Relaxed structures from a DFT study of interstitial O at the Lomer edge dislocation in Si (Fd-3m)

They can include metastable forms and reference structures, such as a clean host or a free molecule. Learned potentials proposed many of the starting structures, and made any amorphous part.

The defect in the dipole's cell (OSi560, charge +2), relaxed in r2SCAN:
561
Lattice="19.118 -19.3038 -1.9265 19.1181 19.3038 1.9234 0 0 15.3992" pbc="T T T"
Si 19.203 -17.245 -0.003
Si 21.218 -15.859 -0.004
Si 17.385 -15.844 -0.004
Si 15.891 -11.681 -0.004
Si 19.624 -11.738 -0.004
Si 23.472 -11.719 -0.002
Si 12.125 -11.564 -0.003
Si 25.448 -10.361 -0.001
Si 10.194 -10.294 -0.001
Si 14.047 -10.293 -0.002
Si 17.779 -10.316 -0.004
Si 21.546 -10.342 -0.003
Si 8.268 -6.47 -0.001
Si 12.108 -6.469 -0.002
Si 15.817 -6.305 -0.003
Si 19.523 -6.188 -0.004
Si 23.39 -6.163 -0.003
Si 27.345 -6.034 -0.002
Si 31.272 -6.032 -0.006
Si 10.189 -5.231 -0.001
Si 6.487 -5.016 0
Si 13.893 -5.016 -0.002
Si 17.574 -4.807 -0.003
Si 21.39 -4.801 -0.003
Si 25.283 -4.738 -0.003
Si 33.339 -4.731 -0.011
Si 29.307 -4.572 -0.003
Si 8.999 -1.236 -0.001
Si 11.379 -1.237 -0.001
Si 5.414 -0.757 0
Si 14.966 -0.758 -0.002
Si 1.546 -0.701 0
Si 18.838 -0.705 -0.002
Si 22.716 -0.666 -0.003
Si 35.907 -0.667 -0.008
Si 31.962 -0.552 -0.006
Si 26.662 -0.548 -0.003
Si 18.853 -18.584 1.922
Si 17.577 -14.488 1.921
Si 21.407 -14.477 1.911
Si 19.528 -13.106 1.92
Si 23.401 -13.122 1.917
Si 15.823 -12.994 1.92
Si 10.189 -9.014 1.923
Si 14.045 -9.009 1.922
Si 17.778 -8.98 1.921
Si 21.546 -8.951 1.921
Si 25.446 -8.927 1.922
Si 29.309 -8.922 1.922
Si 8.259 -7.744 1.924
Si 12.123 -7.743 1.924
Si 15.89 -7.618 1.922
Si 19.623 -7.556 1.921
Si 23.464 -7.565 1.921
Si 27.372 -7.479 1.922
Si 10.188 -3.987 1.924
Si 6.582 -3.715 1.925
Si 13.794 -3.715 1.922
Si 17.376 -3.452 1.921
Si 21.207 -3.431 1.921
Si 25.158 -3.341 1.921
Si 33.464 -3.342 1.921
Si 29.311 -3.112 1.922
Si 8.502 -2.469 1.924
Si 11.875 -2.469 1.924
Si 4.986 -2.089 1.924
Si 15.394 -2.088 1.923
Si 19.194 -2.046 1.923
Si 23.054 -2.018 1.922
Si 35.569 -2.016 1.921
Si 27.056 -1.896 1.922
Si 31.567 -1.897 1.921
Si 7.94 1.903 1.923
Si 12.443 1.902 1.924
Si 3.942 2.028 1.923
Si 16.443 2.025 1.924
Si 20.302 2.053 1.923
Si 24.104 2.094 1.923
Si 34.522 2.092 1.92
Si 27.627 2.47 1.921
Si 31.002 2.471 1.921
Si 10.191 3.118 1.924
Si 6.044 3.35 1.923
Si 14.339 3.348 1.925
Si 18.289 3.439 1.925
Si 22.121 3.458 1.925
Si 25.707 3.717 1.923
Si 32.923 3.716 1.92
Si 29.315 3.988 1.921
Si 8.252 7.485 1.927
Si 12.128 7.488 1.924
Si 16.033 7.575 1.924
Si 19.874 7.566 1.924
Si 23.609 7.62 1.924
Si 27.377 7.742 1.922
Si 10.185 8.924 1.93
Si 14.054 8.94 1.924
Si 17.951 8.962 1.924
Si 21.722 8.985 1.925
Si 25.456 9.01 1.923
Si 23.679 12.999 1.924
Si 16.11 13.143 1.921
Si 19.975 13.115 1.923
Si 18.111 14.504 1.922
Si 21.925 14.496 1.923
Si 19.239 -17.205 3.817
Si 17.387 -15.846 3.845
Si 21.24 -15.836 3.833
Si 15.892 -11.682 3.846
Si 19.626 -11.738 3.844
Si 23.469 -11.724 3.843
Si 12.125 -11.562 3.847
Si 25.446 -10.364 3.844
Si 10.194 -10.293 3.848
Si 14.049 -10.294 3.847
Si 17.779 -10.318 3.845
Si 21.547 -10.342 3.845
Si 8.268 -6.469 3.848
Si 12.108 -6.469 3.848
Si 15.817 -6.305 3.846
Si 19.523 -6.189 3.846
Si 23.39 -6.163 3.846
Si 27.345 -6.034 3.846
Si 31.272 -6.032 3.849
Si 10.189 -5.231 3.849
Si 6.487 -5.016 3.849
Si 13.893 -5.016 3.847
Si 17.574 -4.807 3.847
Si 21.39 -4.801 3.846
Si 25.283 -4.738 3.846
Si 29.307 -4.573 3.846
Si 8.999 -1.236 3.848
Si 11.379 -1.237 3.849
Si 5.414 -0.757 3.849
Si 14.966 -0.758 3.847
Si 1.546 -0.701 3.848
Si 18.838 -0.705 3.847
Si 22.716 -0.666 3.846
Si 35.907 -0.667 3.849
Si 31.962 -0.552 3.848
Si 26.662 -0.548 3.846
Si 7.545 0.555 3.848
Si 12.837 0.553 3.849
Si 3.606 0.677 3.848
Si 16.78 0.673 3.849
Si 20.658 0.712 3.848
Si 24.532 0.763 3.848
Si 34.094 0.762 3.848
Si 28.124 1.239 3.847
Si 30.506 1.238 3.846
Si 10.192 4.578 3.848
Si 6.17 4.747 3.846
Si 14.214 4.745 3.849
Si 18.106 4.809 3.849
Si 21.922 4.814 3.849
Si 25.608 5.016 3.849
Si 33.019 5.015 3.846
Si 29.313 5.229 3.848
Si 8.228 6.037 3.847
Si 12.153 6.04 3.848
Si 16.107 6.172 3.849
Si 19.973 6.197 3.849
Si 23.683 6.307 3.85
Si 27.394 6.468 3.848
Si 31.235 6.466 3.847
Si 21.721 10.323 3.849
Si 25.452 10.294 3.848
Si 14.055 10.376 3.848
Si 17.952 10.353 3.849
Si 16.034 11.741 3.849
Si 19.876 11.747 3.849
Si 23.609 11.686 3.849
Si 12.129 11.827 3.848
Si 18.294 15.873 3.848
Si 22.12 15.852 3.848
Si 20.307 17.259 3.847
Si 33.338 -4.732 3.854
Si 18.925 -18.516 5.74
Si 17.582 -14.488 5.768
Si 21.407 -14.478 5.767
Si 19.531 -13.104 5.77
Si 23.402 -13.122 5.769
Si 15.825 -12.996 5.77
Si 10.189 -9.013 5.773
Si 14.045 -9.01 5.772
Si 17.777 -8.981 5.77
Si 21.543 -8.952 5.77
Si 25.44 -8.932 5.769
Si 29.292 -8.94 5.761
Si 8.259 -7.744 5.774
Si 12.123 -7.744 5.773
Si 15.89 -7.618 5.771
Si 19.621 -7.557 5.77
Si 23.46 -7.567 5.77
Si 27.363 -7.486 5.767
Si 10.189 -3.987 5.773
Si 6.584 -3.715 5.774
Si 13.795 -3.716 5.771
Si 17.375 -3.452 5.771
Si 21.205 -3.431 5.771
Si 25.154 -3.342 5.77
Si 33.457 -3.339 5.788
Si 29.302 -3.115 5.771
Si 8.504 -2.469 5.774
Si 11.877 -2.47 5.773
Si 4.99 -2.087 5.774
Si 15.394 -2.088 5.773
Si 19.193 -2.046 5.773
Si 23.052 -2.018 5.771
Si 35.584 -2.004 5.788
Si 27.051 -1.897 5.771
Si 31.558 -1.9 5.773
Si 7.944 1.904 5.772
Si 12.443 1.902 5.773
Si 3.951 2.033 5.769
Si 16.443 2.025 5.773
Si 20.302 2.054 5.772
Si 24.103 2.095 5.772
Si 34.519 2.083 5.779
Si 27.629 2.466 5.775
Si 31.006 2.467 5.772
Si 10.193 3.119 5.772
Si 14.34 3.348 5.774
Si 6.049 3.352 5.771
Si 18.289 3.439 5.774
Si 22.121 3.459 5.774
Si 25.71 3.715 5.775
Si 32.926 3.714 5.771
Si 29.318 3.984 5.774
Si 8.251 7.484 5.769
Si 12.127 7.488 5.772
Si 16.033 7.575 5.774
Si 19.874 7.565 5.775
Si 23.608 7.621 5.774
Si 27.377 7.743 5.772
Si 10.184 8.922 5.766
Si 14.053 8.94 5.773
Si 17.951 8.962 5.774
Si 21.721 8.986 5.775
Si 25.455 9.01 5.773
Si 23.679 12.999 5.774
Si 16.11 13.143 5.776
Si 19.975 13.115 5.774
Si 18.111 14.504 5.775
Si 21.925 14.496 5.774
Si 36.03 -0.56 7.641
Si 19.236 -17.211 7.697
Si 17.394 -15.841 7.695
Si 21.238 -15.84 7.696
Si 15.893 -11.683 7.695
Si 19.626 -11.738 7.695
Si 23.469 -11.724 7.696
Si 12.125 -11.561 7.697
Si 25.445 -10.363 7.696
Si 10.194 -10.293 7.698
Si 14.049 -10.294 7.697
Si 17.78 -10.317 7.695
Si 21.546 -10.342 7.696
Si 8.267 -6.469 7.698
Si 12.107 -6.47 7.697
Si 15.816 -6.306 7.696
Si 19.519 -6.19 7.695
Si 23.381 -6.167 7.695
Si 31.214 -6.079 7.676
Si 27.325 -6.043 7.692
Si 10.189 -5.231 7.698
Si 6.486 -5.016 7.699
Si 13.892 -5.016 7.697
Si 17.571 -4.807 7.696
Si 21.384 -4.802 7.696
Si 33.255 -4.805 7.664
Si 25.269 -4.741 7.694
Si 29.274 -4.582 7.692
Si 9.005 -1.236 7.698
Si 11.383 -1.238 7.698
Si 5.428 -0.754 7.697
Si 14.966 -0.758 7.697
Si 1.572 -0.689 7.69
Si 18.837 -0.704 7.697
Si 22.713 -0.666 7.696
Si 31.954 -0.582 7.715
Si 26.654 -0.546 7.694
Si 7.553 0.557 7.697
Si 12.838 0.554 7.698
Si 3.623 0.683 7.695
Si 16.78 0.674 7.699
Si 20.657 0.712 7.698
Si 34.111 0.742 7.71
Si 24.528 0.765 7.697
Si 28.131 1.231 7.699
Si 30.516 1.229 7.697
Si 10.192 4.579 7.697
Si 6.172 4.748 7.696
Si 14.214 4.745 7.699
Si 18.106 4.809 7.699
Si 21.923 4.814 7.699
Si 25.608 5.016 7.698
Si 33.019 5.016 7.695
Si 29.314 5.23 7.697
Si 8.23 6.041 7.696
Si 12.152 6.04 7.697
Si 16.106 6.172 7.699
Si 19.974 6.197 7.699
Si 23.683 6.307 7.699
Si 27.394 6.468 7.697
Si 31.235 6.468 7.696
Si 21.719 10.323 7.7
Si 25.451 10.295 7.698
Si 14.05 10.374 7.699
Si 17.95 10.354 7.7
Si 16.031 11.743 7.703
Si 19.875 11.747 7.7
Si 23.608 11.686 7.699
Si 12.102 11.799 7.682
Si 18.3 15.877 7.698
Si 22.123 15.853 7.699
Si 20.314 17.263 7.697
Si 17.582 -14.488 9.622
Si 21.407 -14.478 9.625
Si 19.531 -13.104 9.622
Si 23.402 -13.122 9.623
Si 15.825 -12.996 9.621
Si 10.188 -9.013 9.623
Si 14.044 -9.01 9.621
Si 17.777 -8.981 9.62
Si 21.543 -8.952 9.621
Si 25.439 -8.932 9.622
Si 29.294 -8.937 9.621
Si 8.258 -7.743 9.624
Si 12.122 -7.743 9.623
Si 15.889 -7.618 9.622
Si 19.62 -7.557 9.621
Si 23.459 -7.567 9.621
Si 27.362 -7.484 9.621
Si 10.196 -3.989 9.623
Si 6.598 -3.717 9.624
Si 13.796 -3.717 9.622
Si 17.372 -3.452 9.621
Si 33.138 -3.5 9.621
Si 21.195 -3.433 9.621
Si 25.124 -3.347 9.621
Si 29.205 -3.122 9.621
Si 8.514 -2.469 9.623
Si 11.881 -2.469 9.624
O 34.38 -2.423 9.622
Si 5.013 -2.085 9.624
Si 15.393 -2.087 9.623
Si 19.188 -2.046 9.623
Si 23.037 -2.019 9.622
Si 27.004 -1.901 9.621
Si 31.382 -1.931 9.621
Si 35.899 -1.802 9.62
Si 7.946 1.905 9.623
Si 12.443 1.902 9.623
Si 3.953 2.034 9.623
Si 16.442 2.025 9.623
Si 20.302 2.053 9.623
Si 24.104 2.094 9.622
Si 34.531 2.093 9.619
Si 27.631 2.467 9.621
Si 31.007 2.466 9.621
Si 10.193 3.12 9.623
Si 14.339 3.348 9.624
Si 6.051 3.353 9.622
Si 18.289 3.439 9.624
Si 22.122 3.458 9.624
Si 25.711 3.715 9.623
Si 32.928 3.713 9.619
Si 29.32 3.984 9.621
Si 8.251 7.485 9.622
Si 12.125 7.486 9.622
Si 16.032 7.574 9.624
Si 19.874 7.565 9.624
Si 23.608 7.621 9.624
Si 27.377 7.743 9.622
Si 10.184 8.924 9.62
Si 14.05 8.937 9.622
Si 17.95 8.96 9.624
Si 21.72 8.986 9.625
Si 25.455 9.01 9.623
Si 23.676 13 9.623
Si 16.09 13.145 9.632
Si 19.966 13.117 9.624
Si 18.102 14.511 9.624
Si 21.923 14.499 9.625
Si 18.926 -18.516 9.653
Si 17.387 -15.846 11.546
Si 15.892 -11.682 11.545
Si 19.625 -11.738 11.546
Si 23.469 -11.724 11.548
Si 12.124 -11.562 11.546
Si 25.445 -10.363 11.548
Si 10.194 -10.293 11.548
Si 14.048 -10.293 11.547
Si 17.779 -10.317 11.546
Si 21.546 -10.342 11.547
Si 8.267 -6.47 11.549
Si 12.107 -6.47 11.548
Si 15.815 -6.305 11.546
Si 19.519 -6.189 11.546
Si 23.381 -6.167 11.547
Si 10.189 -5.231 11.549
Si 6.486 -5.016 11.55
Si 13.892 -5.016 11.548
Si 17.571 -4.807 11.547
Si 21.384 -4.801 11.547
Si 25.269 -4.741 11.548
Si 9.005 -1.236 11.549
Si 11.383 -1.238 11.549
Si 14.966 -0.757 11.547
Si 18.837 -0.704 11.547
Si 22.713 -0.666 11.547
Si 31.954 -0.583 11.527
Si 26.654 -0.546 11.549
Si 7.554 0.557 11.549
Si 12.838 0.554 11.549
Si 16.78 0.674 11.549
Si 20.657 0.712 11.549
Si 34.111 0.742 11.529
Si 24.528 0.765 11.549
Si 28.131 1.231 11.543
Si 30.517 1.228 11.545
Si 10.192 4.579 11.548
Si 6.172 4.749 11.548
Si 14.214 4.745 11.549
Si 18.106 4.809 11.549
Si 21.923 4.814 11.549
Si 25.608 5.016 11.547
Si 33.019 5.016 11.543
Si 29.314 5.23 11.545
Si 8.23 6.041 11.548
Si 12.152 6.041 11.548
Si 16.106 6.172 11.549
Si 19.974 6.196 11.549
Si 23.683 6.307 11.549
Si 27.395 6.468 11.546
Si 31.236 6.468 11.545
Si 21.717 10.325 11.549
Si 25.45 10.295 11.547
Si 14.046 10.37 11.548
Si 17.948 10.352 11.548
Si 16.026 11.734 11.548
Si 19.871 11.747 11.548
Si 23.607 11.687 11.548
Si 12.106 11.805 11.548
Si 18.39 15.87 11.548
Si 22.156 15.856 11.548
Si 20.366 17.279 11.547
Si 19.24 -17.204 11.577
Si 21.24 -15.836 11.558
Si 31.214 -6.079 11.566
Si 27.325 -6.042 11.55
Si 33.256 -4.805 11.578
Si 29.274 -4.581 11.551
Si 5.428 -0.754 11.551
Si 1.572 -0.689 11.556
Si 36.031 -0.56 11.6
Si 3.624 0.684 11.551
Si 18.853 -18.584 13.471
Si 17.578 -14.488 13.47
Si 21.408 -14.476 13.481
Si 19.528 -13.106 13.471
Si 23.402 -13.12 13.476
Si 15.823 -12.994 13.471
Si 10.189 -9.014 13.473
Si 14.044 -9.01 13.472
Si 17.777 -8.98 13.47
Si 21.543 -8.952 13.472
Si 25.441 -8.931 13.473
Si 29.293 -8.939 13.481
Si 8.259 -7.744 13.474
Si 12.123 -7.743 13.473
Si 15.889 -7.618 13.472
Si 19.621 -7.557 13.471
Si 23.46 -7.567 13.473
Si 27.364 -7.485 13.476
Si 10.189 -3.987 13.473
Si 6.584 -3.715 13.474
Si 13.795 -3.716 13.472
Si 17.375 -3.452 13.471
Si 21.205 -3.431 13.471
Si 25.154 -3.342 13.471
Si 33.457 -3.339 13.454
Si 29.302 -3.115 13.471
Si 8.504 -2.469 13.473
Si 11.877 -2.47 13.475
Si 4.99 -2.087 13.473
Si 15.394 -2.088 13.473
Si 19.193 -2.046 13.473
Si 23.052 -2.018 13.472
Si 35.585 -2.004 13.453
Si 27.051 -1.897 13.472
Si 31.558 -1.9 13.468
Si 7.945 1.905 13.475
Si 12.443 1.902 13.474
Si 3.951 2.034 13.477
Si 16.442 2.025 13.474
Si 20.302 2.053 13.473
Si 24.103 2.094 13.473
Si 34.52 2.083 13.46
Si 27.629 2.466 13.467
Si 31.006 2.467 13.469
Si 10.192 3.119 13.474
Si 14.339 3.349 13.474
Si 6.05 3.353 13.474
Si 18.289 3.439 13.475
Si 22.121 3.459 13.475
Si 25.71 3.715 13.471
Si 32.927 3.714 13.467
Si 29.318 3.984 13.468
Si 8.251 7.485 13.474
Si 12.125 7.486 13.474
Si 16.032 7.574 13.474
Si 19.874 7.565 13.474
Si 23.608 7.621 13.473
Si 27.377 7.743 13.471
Si 10.184 8.924 13.476
Si 14.05 8.937 13.474
Si 17.95 8.96 13.474
Si 21.721 8.986 13.473
Si 25.455 9.01 13.472
Si 23.676 13 13.473
Si 16.09 13.145 13.464
Si 19.967 13.116 13.473
Si 18.103 14.511 13.472
Si 21.923 14.499 13.471
Si 7.545 0.555 15.398
Si 12.837 0.553 15.398
Si 3.606 0.677 15.398
Si 16.78 0.674 15.399
Si 20.658 0.712 15.398
Si 24.532 0.764 15.398
Si 34.094 0.762 15.392
Si 28.125 1.238 15.395
Si 30.506 1.238 15.396
Si 10.192 4.579 15.399
Si 6.171 4.749 15.4
Si 14.214 4.745 15.399
Si 18.106 4.809 15.399
Si 21.923 4.814 15.399
Si 25.608 5.016 15.396
Si 33.019 5.015 15.393
Si 29.313 5.229 15.394
Si 8.23 6.041 15.4
Si 12.152 6.041 15.399
Si 16.106 6.172 15.399
Si 19.974 6.197 15.399
Si 23.683 6.307 15.398
Si 27.394 6.468 15.396
Si 31.235 6.466 15.394
Si 21.72 10.323 15.399
Si 25.451 10.294 15.397
Si 14.05 10.374 15.397
Si 17.95 10.354 15.397
Si 16.032 11.743 15.394
Si 19.875 11.746 15.398
Si 23.609 11.686 15.398
Si 12.103 11.799 15.414
Si 18.3 15.877 15.397
Si 22.124 15.853 15.397
Si 20.314 17.263 15.396
